Relaxed structures from a DFT study of S substituting for Ni at the coincidence interface of NiAl(110) with Si-terminated 3C-SiC(111)

They can include metastable forms and reference structures, such as a clean host or a free molecule. Learned potentials proposed many of the starting structures, and made any amorphous part.

A periodic cell (Al64Ni63S), relaxed in r2SCAN:
128
Lattice="11.455 0 0 0 11.455 0 0 0 11.455" pbc="T T T"
Ni 2.836 2.834 -0.001
Al 4.309 1.439 1.439
Al 7.148 1.439 1.44
Al 1.443 4.305 1.441
Al 4.295 4.291 1.424
Al 7.162 4.292 1.425
Al 10.014 4.305 1.44
Al 1.442 7.144 1.44
Al 10.014 7.145 1.441
Al 4.295 7.157 1.424
Al 7.162 7.158 1.424
Al 4.309 10.011 1.441
Al 7.148 10.01 1.439
Al 1.474 1.469 1.47
Al 9.984 1.471 1.471
Al 1.474 9.981 1.472
Al 9.983 9.978 1.47
Ni 0.002 2.833 2.834
Ni 0.002 8.617 2.834
Ni 2.837 11.453 2.833
Ni 8.62 11.451 2.834
Ni 2.891 2.888 2.889
Ni 5.728 2.87 2.871
Ni 8.565 2.887 2.89
Ni 0 5.724 2.864
Ni 2.874 5.724 2.872
Ni 5.728 5.725 2.855
Ni 8.583 5.725 2.873
Ni 2.891 8.561 2.889
Ni 5.728 8.579 2.871
Ni 8.564 8.563 2.89
Ni 0.001 11.452 2.95
Ni 5.728 11.453 2.864
Al 1.442 1.438 4.306
Al 4.295 1.423 4.292
Al 7.162 1.423 4.292
Al 10.015 1.438 4.306
Al 1.427 4.291 4.293
Al 4.304 4.301 4.302
Al 7.152 4.301 4.302
Al 10.03 4.291 4.292
Al 4.304 7.149 4.302
Al 7.152 7.149 4.302
Al 1.427 7.158 4.292
Al 10.029 7.159 4.292
Al 1.443 10.012 4.306
Al 4.295 10.026 4.292
Al 7.161 10.026 4.292
Al 10.014 10.012 4.306
Ni 0 2.862 5.726
Ni 2.873 2.869 5.725
Ni 5.728 2.854 5.725
Ni 8.583 2.87 5.726
Ni 0.001 5.725 5.726
Ni 2.857 5.725 5.726
Ni 5.728 5.725 5.726
Ni 8.6 5.724 5.725
Ni 0.001 8.587 5.725
Ni 2.874 8.579 5.725
Ni 5.728 8.595 5.726
Ni 8.583 8.58 5.726
Ni 0 11.452 5.726
Ni 2.867 11.453 5.725
Ni 5.728 11.452 5.726
Ni 8.59 11.452 5.726
Al 1.442 1.438 7.146
Al 10.014 1.438 7.146
Al 4.304 4.3 7.15
Al 7.152 4.301 7.15
Al 4.304 7.149 7.15
Al 7.152 7.149 7.149
Al 1.441 10.012 7.145
Al 10.014 10.011 7.146
Al 4.295 1.424 7.159
Al 7.162 1.423 7.16
Al 1.427 4.291 7.159
Al 10.03 4.291 7.159
Al 1.426 7.159 7.159
Al 10.03 7.159 7.159
Al 4.295 10.027 7.159
Al 7.161 10.026 7.159
Ni -0.001 11.452 8.502
Ni 0 2.833 8.617
Ni 2.892 2.886 8.561
Ni 5.729 2.871 8.581
Ni 8.566 2.889 8.562
Ni 0.001 5.725 8.587
Ni 2.874 5.725 8.579
Ni 5.728 5.725 8.597
Ni 8.583 5.725 8.579
Ni 0 8.616 8.618
Ni 2.892 8.563 8.562
Ni 5.728 8.579 8.58
Ni 8.565 8.562 8.562
Ni 2.837 11.453 8.618
Ni 5.729 11.452 8.588
Ni 8.62 11.452 8.618
Al 4.309 1.44 10.012
Al 7.148 1.439 10.01
Al 1.474 1.471 9.982
Al 9.983 1.469 9.979
Al 1.442 4.305 10.01
Al 4.294 4.291 10.027
Al 7.162 4.292 10.027
Al 10.014 4.306 10.011
Al 1.443 7.144 10.011
Al 10.013 7.145 10.01
Al 4.295 7.157 10.027
Al 7.162 7.158 10.027
Al 1.472 9.979 9.98
Al 4.309 10.011 10.011
Al 7.148 10.011 10.012
Al 9.982 9.98 9.981
Ni 8.621 2.833 11.453
Ni 0 2.949 11.453
Ni 5.729 2.863 11.453
Ni 0 5.725 11.453
Ni 2.866 5.724 11.453
Ni 5.728 5.725 11.453
Ni 8.591 5.726 11.453
Ni 0 8.5 11.453
Ni 2.836 8.617 11.454
Ni 5.728 8.587 11.454
Ni 8.621 8.615 11.452
S 0.001 11.452 11.453
Ni 2.954 11.452 11.454
Ni 5.728 11.452 11.453
Ni 8.504 11.453 11.453

A periodic cell (Al60C56Ni59SSi56), relaxed in r2SCAN with the first 48 atoms held:
232
Lattice="0 8.0993 0 -14.3177 0 0 -0.8607 0.5559 22.5271" pbc="T T T"
Ni -14.124 4.299 0.047
Ni -2.781 4.528 0.047
Al -9.763 6.338 0.011
Al -7.002 6.496 0.005
Ni -11.021 0.296 0.065
Ni -5.818 0.423 0.099
Ni -11.247 4.211 0.06
Ni -5.642 4.622 0.052
Ni -8.423 0.362 0.175
Si -0.983 2.911 19.941
Si -4.018 3.498 19.939
Si -2.995 0.574 19.981
Si -6.059 1.154 20.046
Si -12.248 2.318 19.992
Si -7.07 4.089 19.998
Si -10.185 4.643 19.998
Si -13.252 5.197 19.985
Si -1.98 5.768 19.963
Si -5.034 6.35 19.972
Si -8.126 6.944 19.963
Si -11.228 7.547 19.997
Si -14.271 8.115 19.969
Si -9.154 1.729 20.083
C -5.705 2.917 20.533
C -12.92 6.954 20.512
C -13.958 1.771 20.632
C -2.678 2.324 20.575
C -11.867 4.051 20.627
C -14.94 4.632 20.563
C -3.672 5.217 20.558
C -6.752 5.821 20.614
C -9.829 6.373 20.64
C -1.64 7.537 20.566
C -7.776 0.564 20.729
C -10.888 1.192 20.685
C -8.787 3.513 20.653
C -4.682 8.102 20.661
Ni -14.864 0.825 22.399
Ni -3.714 1.017 22.411
Al -13.605 2.851 22.443
Al -10.721 2.905 22.385
Al -2.242 3.004 22.447
Ni -9.293 4.966 22.406
Al -13.447 6.874 22.447
Al -7.948 3.015 22.503
Al -5.167 3.062 22.468
Al -2.092 6.977 22.46
Al -5.022 7.127 22.519
Al -1.276 0.364 1.831
Al -12.687 0.316 1.896
Al -4.174 0.41 1.932
Ni -14.179 2.358 1.917
Ni -5.643 2.436 1.937
Ni -2.777 2.416 1.879
Ni -14.104 6.41 1.858
Ni -11.235 6.381 1.926
Ni -2.692 6.456 1.927
Ni -11.262 2.314 1.965
Ni -8.463 2.376 1.966
Al -12.697 4.362 1.973
Al -9.832 4.373 1.989
Al -7.041 4.428 1.992
Al -4.176 4.448 1.983
Al -1.28 4.409 1.952
Ni -8.416 6.442 2.021
Ni -5.592 6.492 2.016
Al -9.835 0.333 2.088
Al -7.035 0.386 2.104
Ni -2.696 0.328 3.881
Ni -14.159 0.36 3.867
Al -1.305 2.359 3.934
Al -1.24 6.426 3.928
Ni -5.55 0.331 3.999
Ni -11.315 0.358 3.989
Al -12.737 2.358 3.955
Al -9.844 2.366 4.035
Al -6.999 2.379 4.043
Al -4.144 2.373 3.984
Ni -14.152 4.376 3.958
Ni -11.294 4.369 3.992
Ni -8.429 4.405 4.016
Ni -5.574 4.414 3.984
Ni -2.707 4.408 3.968
Al -12.722 6.411 3.962
Al -9.88 6.402 4.031
Al -6.998 6.413 4.042
Al -4.118 6.427 3.977
Ni -8.43 0.325 4.107
Al -1.264 0.326 5.909
Al -1.264 4.372 5.944
Al -12.771 0.326 5.964
Al -9.894 0.325 6.027
Al -6.942 0.323 6.032
Al -4.087 0.329 5.962
Ni -14.186 2.366 5.968
Ni -11.337 2.354 5.995
Ni -2.691 2.365 6.032
Al -12.727 4.386 6.004
Al -9.874 4.375 6.029
Al -6.977 4.358 6.038
Al -4.139 4.356 5.989
Ni -14.166 6.38 6
Ni -11.338 6.415 6.046
Ni -5.524 6.395 6.013
Ni -2.668 6.378 5.979
Ni -8.4 2.322 6.109
Ni -5.528 2.328 6.078
Ni -8.424 6.396 6.057
Ni -2.645 0.229 7.928
Ni -2.665 4.389 7.934
Ni -8.384 0.272 7.969
Ni -5.462 0.28 8.012
Ni -14.209 0.364 7.964
Ni -11.353 0.367 7.985
Al -12.794 2.363 7.994
Al -9.892 2.352 8.009
Ni -14.21 4.347 7.971
Ni -8.427 4.434 8.045
Al -9.902 6.4 8.029
Al -6.922 6.375 8.032
Al -4.064 6.355 7.995
Al -1.215 6.388 8.043
Al -6.964 2.328 8.132
Al -4.06 2.309 8.111
Al -1.316 2.331 8.053
Ni -5.525 4.321 8.076
Ni -11.307 4.358 8.098
Al -12.775 6.409 8.068
Al -9.919 8.218 9.922
Al -12.826 0.342 9.98
Al -6.848 0.256 10.011
Al -4.006 0.256 10.005
Al -1.289 0.321 10.008
Al -4.053 4.323 10.002
Al -1.309 4.329 10.001
Al -12.818 4.409 9.998
Ni -2.586 6.298 10.041
Ni -5.379 6.36 9.995
Ni -8.301 6.498 10.023
Ni -14.263 2.402 10.061
Ni -11.56 2.35 10.06
Al -6.945 4.395 10.071
Al -9.887 4.539 10.056
Ni -5.445 2.228 10.185
Ni -11.452 6.51 10.172
Ni -14.174 6.434 10.303
S -9.374 2.18 10.608
Ni -2.725 2.275 10.848
Si -12.228 2.293 12.346
Si -2.067 5.791 12.325
Si -5.141 6.345 12.317
Si -6.104 1.19 12.399
Si -0.949 2.86 12.382
Si -13.304 5.245 12.415
Si -8.181 6.903 12.365
Si -11.218 7.446 12.426
Si -14.283 8.009 12.421
Si -3.041 0.546 12.479
Si -4.105 3.435 12.482
Si -7.149 4.047 12.498
Si -10.205 4.646 12.51
Si -9.2 1.755 12.707
C -13.928 1.689 13.018
C -11.927 4.042 13.048
C -0.684 4.62 13.017
C -3.753 5.202 13.019
C -4.762 8.086 13.03
C -7.813 0.573 13.057
C -10.9 1.121 13.097
C -2.686 2.305 13.052
C -5.783 2.889 13.128
C -6.805 5.799 13.089
C -9.846 6.367 13.132
C -12.911 6.933 13.126
C -1.681 7.497 13.064
C -8.84 3.493 13.194
Si -13.943 1.716 14.933
Si -0.665 4.618 14.922
Si -3.733 5.202 14.925
Si -4.746 8.089 14.936
Si -7.801 0.571 14.979
Si -10.897 1.14 14.992
Si -2.694 2.307 14.957
Si -5.77 2.886 15.003
Si -8.83 3.488 15.05
Si -11.91 4.041 14.955
Si -6.789 5.792 14.962
Si -9.846 6.368 14.997
Si -12.917 6.93 14.99
Si -1.674 7.503 14.951
C -2.359 4.053 15.544
C -12.586 0.576 15.6
C -1.33 1.152 15.553
C -4.394 1.727 15.575
C -7.467 2.309 15.632
C -10.544 2.889 15.614
C -13.612 3.463 15.551
C -5.422 4.638 15.582
C -8.479 5.228 15.63
C -11.548 5.78 15.6
C -14.624 6.354 15.57
C -3.378 6.94 15.556
C -6.437 7.529 15.587
C -9.506 8.114 15.611
Si -1.33 1.158 17.448
Si -13.604 3.474 17.449
Si -2.348 4.059 17.436
Si -12.583 0.581 17.482
Si -4.391 1.731 17.474
Si -7.454 2.311 17.525
Si -10.532 2.893 17.51
Si -5.409 4.636 17.467
Si -8.473 5.213 17.499
Si -11.549 5.78 17.486
Si -14.617 6.36 17.463
Si -3.365 6.944 17.453
Si -6.426 7.531 17.477
Si -9.502 8.115 17.498
C -3.025 0.585 18.081
C -6.089 1.153 18.131
C -12.241 2.322 18.107
C -0.986 2.901 18.053
C -4.037 3.482 18.051
C -7.107 4.066 18.107
C -10.173 4.636 18.115
C -13.246 5.203 18.078
C -1.997 5.796 18.061
C -5.063 6.382 18.083
C -8.13 6.965 18.101
C -11.197 7.534 18.107
C -14.283 8.118 18.076
C -9.16 1.744 18.167

A periodic cell (Al60C56Ni59SSi56), relaxed in r2SCAN with the first 48 atoms held:
232
Lattice="0 8.0993 0 -14.3177 0 0 -0.8607 0.5559 22.5271" pbc="T T T"
Ni -14.124 4.299 0.047
Ni -2.781 4.528 0.047
Al -9.763 6.338 0.011
Al -7.002 6.496 0.005
Ni -11.021 0.296 0.065
Ni -5.818 0.423 0.099
Ni -11.247 4.211 0.06
Ni -5.642 4.622 0.052
Ni -8.423 0.362 0.175
Si -0.983 2.911 19.941
Si -4.018 3.498 19.939
Si -2.995 0.574 19.981
Si -6.059 1.154 20.046
Si -12.248 2.318 19.992
Si -7.07 4.089 19.998
Si -10.185 4.643 19.998
Si -13.252 5.197 19.985
Si -1.98 5.768 19.963
Si -5.034 6.35 19.972
Si -8.126 6.944 19.963
Si -11.228 7.547 19.997
Si -14.271 8.115 19.969
Si -9.154 1.729 20.083
C -5.705 2.917 20.533
C -12.92 6.954 20.512
C -13.958 1.771 20.632
C -2.678 2.324 20.575
C -11.867 4.051 20.627
C -14.94 4.632 20.563
C -3.672 5.217 20.558
C -6.752 5.821 20.614
C -9.829 6.373 20.64
C -1.64 7.537 20.566
C -7.776 0.564 20.729
C -10.888 1.192 20.685
C -8.787 3.513 20.653
C -4.682 8.102 20.661
Ni -14.864 0.825 22.399
Ni -3.714 1.017 22.411
Al -13.605 2.851 22.443
Al -10.721 2.905 22.385
Al -2.242 3.004 22.447
Ni -9.293 4.966 22.406
Al -13.447 6.874 22.447
Al -7.948 3.015 22.503
Al -5.167 3.062 22.468
Al -2.092 6.977 22.46
Al -5.022 7.127 22.519
Al -1.279 0.379 1.829
Al -12.688 0.332 1.903
Al -4.181 0.426 1.932
Ni -14.178 2.371 1.916
Ni -2.78 2.429 1.879
Ni -5.647 2.457 1.934
Al -1.284 4.426 1.95
Ni -14.103 6.422 1.86
Ni -11.238 6.399 1.921
Ni -2.698 6.472 1.926
Ni -11.268 2.328 1.962
Ni -8.468 2.388 1.967
Al -12.695 4.379 1.976
Al -9.839 4.389 1.986
Al -7.047 4.446 1.985
Al -4.18 4.466 1.984
Ni -8.419 6.462 2.023
Ni -5.599 6.507 2.014
Al -9.844 0.353 2.085
Al -7.035 0.407 2.097
Ni -14.168 0.406 3.863
Ni -2.705 0.367 3.879
Al -1.316 2.402 3.926
Al -1.247 6.468 3.929
Ni -11.31 0.382 4.01
Ni -5.569 0.369 4.001
Al -12.724 2.399 3.965
Al -9.861 2.411 4.034
Al -7.006 2.422 4.038
Al -4.161 2.413 3.976
Ni -14.16 4.416 3.952
Ni -11.289 4.425 3.996
Ni -8.436 4.437 4.001
Ni -5.594 4.457 3.979
Ni -2.714 4.451 3.97
Al -9.872 6.444 4.027
Al -12.731 6.454 3.96
Al -7.013 6.455 4.044
Al -4.134 6.469 3.974
Ni -8.433 0.383 4.084
Al -12.778 0.398 5.949
Al -1.285 0.392 5.906
Ni -14.205 2.432 5.935
Al -9.87 0.397 6.028
Al -6.967 0.396 6.041
Al -4.114 0.39 5.955
Ni -11.297 2.415 6.048
Ni -2.731 2.437 6.016
Al -9.858 4.445 6.034
Al -7.006 4.422 6.046
Al -4.159 4.428 5.973
Al -1.274 4.443 5.95
Al -12.74 4.451 5.976
Ni -2.694 6.446 5.972
Ni -14.182 6.459 6.011
Ni -11.313 6.485 6.036
Ni -5.559 6.457 6.017
Ni -8.421 2.392 6.089
Ni -5.547 2.401 6.074
Ni -8.427 6.483 6.06
Ni -2.687 0.312 7.921
Ni -11.333 0.404 7.945
Ni -14.218 0.479 7.944
Al -12.782 2.453 7.944
Ni -2.708 4.475 7.921
Ni -5.484 0.342 8.009
Ni -8.399 0.409 8.018
Al -1.356 2.421 7.996
Ni -14.197 4.421 7.994
Ni -5.523 4.423 8.044
Ni -11.334 4.541 8.008
Al -6.962 6.447 8.04
Al -4.093 6.44 8
Al -12.78 6.514 8.013
Al -1.245 6.472 8.04
Al -9.9 2.443 8.105
Al -6.949 2.411 8.123
Al -4.1 2.385 8.125
Ni -8.454 4.43 8.105
Al -9.864 6.501 8.066
Al -12.854 0.335 9.901
Al -4.074 0.341 10.014
Al -9.795 0.406 10.023
Al -6.913 0.359 10.028
Al -1.346 0.407 9.979
Ni -14.427 2.493 10.007
Al -4.1 4.398 10.005
Al -1.369 4.432 9.979
Al -6.976 4.474 10.046
Al -12.817 4.637 9.957
Ni -5.431 6.431 10.008
Ni -8.331 6.564 10.024
Ni -8.446 2.363 10.106
Al -9.864 4.541 10.061
Ni -2.644 6.383 10.055
Ni -11.304 6.685 10.089
Ni -5.507 2.32 10.275
Ni -14.254 6.561 10.336
S -12.248 2.429 10.599
Ni -2.751 2.328 10.841
Si -2.062 5.785 12.333
Si -5.13 6.335 12.319
Si -6.093 1.153 12.429
Si -9.135 1.73 12.381
Si -0.948 2.845 12.378
Si -13.293 5.216 12.446
Si -8.172 6.877 12.353
Si -11.208 7.433 12.398
Si -14.271 7.981 12.427
Si -3.032 0.538 12.472
Si -4.102 3.426 12.482
Si -7.155 4.007 12.493
Si -10.194 4.59 12.497
Si -12.235 2.275 12.71
C -7.801 0.539 13.039
C -0.677 4.603 13.022
C -3.748 5.19 13.023
C -4.742 8.068 13.04
C -10.845 1.107 13.073
C -13.951 1.66 13.089
C -2.682 2.294 13.056
C -5.78 2.867 13.122
C -8.835 3.436 13.137
C -11.914 4.044 13.136
C -6.795 5.765 13.07
C -9.846 6.334 13.109
C -12.892 6.91 13.125
C -1.673 7.49 13.071
Si -7.797 0.553 14.946
Si -0.66 4.607 14.931
Si -3.73 5.19 14.928
Si -4.739 8.073 14.942
Si -10.847 1.121 14.981
Si -13.959 1.695 14.985
Si -2.694 2.298 14.961
Si -5.77 2.869 15.002
Si -8.825 3.444 15.007
Si -11.896 4.049 15.015
Si -6.784 5.769 14.952
Si -9.838 6.345 14.981
Si -12.903 6.92 14.992
Si -1.672 7.492 14.958
C -2.355 4.043 15.547
C -12.564 0.567 15.595
C -1.341 1.138 15.576
C -4.392 1.714 15.576
C -7.463 2.286 15.621
C -10.529 2.871 15.618
C -13.61 3.452 15.573
C -5.418 4.621 15.579
C -8.476 5.195 15.604
C -11.536 5.781 15.623
C -14.616 6.346 15.57
C -3.373 6.926 15.562
C -6.433 7.51 15.576
C -9.488 8.088 15.605
Si -2.346 4.053 17.439
Si -12.57 0.574 17.482
Si -1.334 1.15 17.462
Si -4.391 1.724 17.475
Si -7.452 2.299 17.516
Si -10.521 2.881 17.512
Si -13.602 3.469 17.464
Si -5.408 4.627 17.465
Si -8.47 5.196 17.483
Si -11.541 5.779 17.499
Si -14.612 6.355 17.465
Si -3.363 6.935 17.457
Si -6.424 7.52 17.469
Si -9.493 8.102 17.494
C -3.027 0.577 18.087
C -6.088 1.144 18.128
C -12.235 2.316 18.108
C -0.986 2.895 18.059
C -4.035 3.475 18.051
C -7.105 4.054 18.102
C -10.168 4.627 18.114
C -13.241 5.2 18.082
C -1.993 5.79 18.062
C -5.061 6.374 18.082
C -8.126 6.95 18.095
C -11.189 7.531 18.112
C -14.277 8.114 18.075
C -9.154 1.732 18.167

A periodic cell (Al60C56Ni59SSi56), relaxed in r2SCAN with the first 48 atoms held:
232
Lattice="0 8.0993 0 -14.3177 0 0 -0.8607 0.5559 22.5271" pbc="T T T"
Ni -14.124 4.299 0.047
Ni -2.781 4.528 0.047
Al -9.763 6.338 0.011
Al -7.002 6.496 0.005
Ni -11.021 0.296 0.065
Ni -5.818 0.423 0.099
Ni -11.247 4.211 0.06
Ni -5.642 4.622 0.052
Ni -8.423 0.362 0.175
Si -0.983 2.911 19.941
Si -4.018 3.498 19.939
Si -2.995 0.574 19.981
Si -6.059 1.154 20.046
Si -12.248 2.318 19.992
Si -7.07 4.089 19.998
Si -10.185 4.643 19.998
Si -13.252 5.197 19.985
Si -1.98 5.768 19.963
Si -5.034 6.35 19.972
Si -8.126 6.944 19.963
Si -11.228 7.547 19.997
Si -14.271 8.115 19.969
Si -9.154 1.729 20.083
C -5.705 2.917 20.533
C -12.92 6.954 20.512
C -13.958 1.771 20.632
C -2.678 2.324 20.575
C -11.867 4.051 20.627
C -14.94 4.632 20.563
C -3.672 5.217 20.558
C -6.752 5.821 20.614
C -9.829 6.373 20.64
C -1.64 7.537 20.566
C -7.776 0.564 20.729
C -10.888 1.192 20.685
C -8.787 3.513 20.653
C -4.682 8.102 20.661
Ni -14.864 0.825 22.399
Ni -3.714 1.017 22.411
Al -13.605 2.851 22.443
Al -10.721 2.905 22.385
Al -2.242 3.004 22.447
Ni -9.293 4.966 22.406
Al -13.447 6.874 22.447
Al -7.948 3.015 22.503
Al -5.167 3.062 22.468
Al -2.092 6.977 22.46
Al -5.022 7.127 22.519
Al -1.294 0.362 1.831
Al -12.703 0.313 1.897
Al -4.196 0.407 1.938
Ni -14.192 2.355 1.913
Ni -5.662 2.437 1.923
Ni -2.792 2.414 1.874
Al -1.294 4.408 1.949
Ni -14.118 6.409 1.862
Ni -11.253 6.38 1.928
Ni -2.712 6.453 1.934
Ni -11.286 2.314 1.96
Ni -8.485 2.368 1.964
Al -12.714 4.362 1.971
Al -9.852 4.372 1.98
Al -7.061 4.43 1.987
Al -4.198 4.449 1.986
Ni -8.434 6.443 2.025
Ni -5.613 6.493 2.024
Al -9.86 0.329 2.082
Al -7.05 0.382 2.103
Ni -2.726 0.324 3.883
Ni -14.189 0.358 3.863
Al -1.331 2.356 3.925
Al -1.267 6.424 3.932
Ni -5.604 0.342 4.024
Ni -11.348 0.354 3.994
Al -12.767 2.354 3.956
Al -9.899 2.368 4.02
Al -7.054 2.379 4.015
Al -4.178 2.371 3.961
Ni -14.182 4.374 3.956
Ni -11.327 4.368 3.98
Ni -8.484 4.396 3.997
Ni -5.625 4.397 3.989
Ni -2.734 4.408 3.963
Al -12.752 6.411 3.968
Al -9.916 6.4 4.039
Al -4.171 6.423 3.993
Ni -8.485 0.334 4.086
Al -7.047 6.409 4.058
Al -4.14 0.315 5.945
Al -1.304 0.322 5.916
Al -1.307 4.369 5.949
Al -12.813 0.323 5.971
Al -9.954 0.32 6.035
Al -7.044 0.319 6.033
Ni -5.617 2.327 6.014
Ni -14.224 2.359 5.96
Ni -11.369 2.351 6.007
Ni -2.728 2.364 5.995
Al -12.776 4.381 5.99
Al -9.923 4.381 6.042
Al -7.071 4.361 6.03
Al -4.192 4.362 5.961
Ni -14.196 6.379 6.013
Ni -2.7 6.375 5.97
Ni -8.5 2.323 6.054
Ni -11.381 6.407 6.066
Ni -8.506 6.415 6.084
Ni -5.63 6.395 6.065
Ni -2.724 0.197 7.928
Ni -2.754 4.392 7.934
Ni -8.499 0.296 8.01
Ni -5.566 0.316 7.954
Ni -14.262 0.367 7.979
Ni -11.418 0.367 8.008
Al -4.156 2.284 7.977
Al -1.387 2.328 8.037
Al -12.855 2.359 7.993
Al -9.973 2.355 8.04
Ni -5.603 4.239 7.994
Ni -14.258 4.341 7.971
Al -4.159 6.348 7.953
Al -1.272 6.377 8.046
Al -7.065 2.3 8.073
Ni -11.419 4.368 8.054
Ni -8.488 4.361 8.104
Al -12.825 6.417 8.097
Al -9.971 6.393 8.093
Al -7.026 6.363 8.091
Al -4.021 0.395 9.934
Al -4.079 4.127 9.93
Al -9.998 0.329 10.033
Al -7.121 0.3 10.026
Al -1.321 0.326 10.003
Al -12.845 0.353 10.002
Ni -8.648 2.234 10.036
Ni -14.329 2.406 10.044
Ni -11.552 2.36 10.011
Al -7.095 4.297 10.032
Al -1.341 4.326 9.99
Al -12.852 4.406 10.007
Al -9.989 4.371 10.038
Ni -5.607 2.131 10.119
Ni -2.616 6.279 10.096
Ni -8.495 6.466 10.068
Ni -11.384 6.52 10.179
Ni -14.196 6.459 10.335
S -4.828 6.321 10.561
Ni -2.689 2.27 10.93
Si -12.164 2.297 12.308
Si -6.07 1.176 12.405
Si -9.101 1.752 12.354
Si -0.89 2.864 12.386
Si -13.255 5.239 12.425
Si -1.995 5.789 12.366
Si -8.119 6.914 12.367
Si -11.166 7.444 12.411
Si -14.229 8.007 12.42
Si -2.985 0.559 12.512
Si -4.046 3.454 12.514
Si -7.094 4.065 12.477
Si -10.165 4.638 12.477
Si -5.042 6.349 12.691
C -7.764 0.574 13.046
C -10.812 1.134 13.005
C -13.871 1.69 13.008
C -11.883 4.04 13.045
C -0.632 4.617 13.041
C -2.633 2.316 13.081
C -5.735 2.893 13.11
C -8.791 3.473 13.093
C -3.665 5.188 13.126
C -6.749 5.802 13.127
C -9.795 6.358 13.117
C -12.86 6.929 13.124
C -1.63 7.503 13.081
C -4.7 8.117 13.1
Si -7.778 0.578 14.947
Si -10.832 1.147 14.922
Si -13.895 1.716 14.923
Si -11.872 4.038 14.944
Si -0.618 4.616 14.94
Si -2.651 2.311 14.979
Si -5.742 2.889 14.999
Si -8.8 3.462 14.978
Si -3.671 5.19 15.006
Si -6.767 5.79 15.004
Si -9.813 6.363 14.983
Si -12.873 6.93 14.986
Si -1.632 7.507 14.969
Si -4.709 8.113 14.999
C -12.531 0.58 15.573
C -1.288 1.155 15.559
C -4.359 1.747 15.596
C -7.438 2.309 15.612
C -10.503 2.884 15.584
C -13.571 3.459 15.555
C -2.307 4.046 15.583
C -5.389 4.636 15.6
C -8.456 5.207 15.61
C -11.513 5.776 15.596
C -14.585 6.356 15.575
C -3.34 6.947 15.586
C -6.411 7.536 15.598
C -9.472 8.111 15.59
Si -12.55 0.583 17.465
Si -1.303 1.159 17.453
Si -4.372 1.74 17.489
Si -7.44 2.311 17.512
Si -10.507 2.888 17.49
Si -13.576 3.472 17.451
Si -2.317 4.056 17.461
Si -5.393 4.634 17.482
Si -8.46 5.203 17.488
Si -11.526 5.778 17.481
Si -14.59 6.362 17.467
Si -3.341 6.949 17.475
Si -6.414 7.535 17.484
Si -9.485 8.114 17.482
C -3.005 0.591 18.087
C -6.075 1.157 18.131
C -12.216 2.32 18.101
C -0.96 2.899 18.062
C -4.017 3.487 18.061
C -7.094 4.063 18.105
C -10.158 4.63 18.11
C -13.225 5.201 18.078
C -1.974 5.798 18.069
C -5.047 6.385 18.087
C -8.119 6.959 18.094
C -11.178 7.533 18.102
C -14.257 8.119 18.072
C -9.143 1.741 18.159
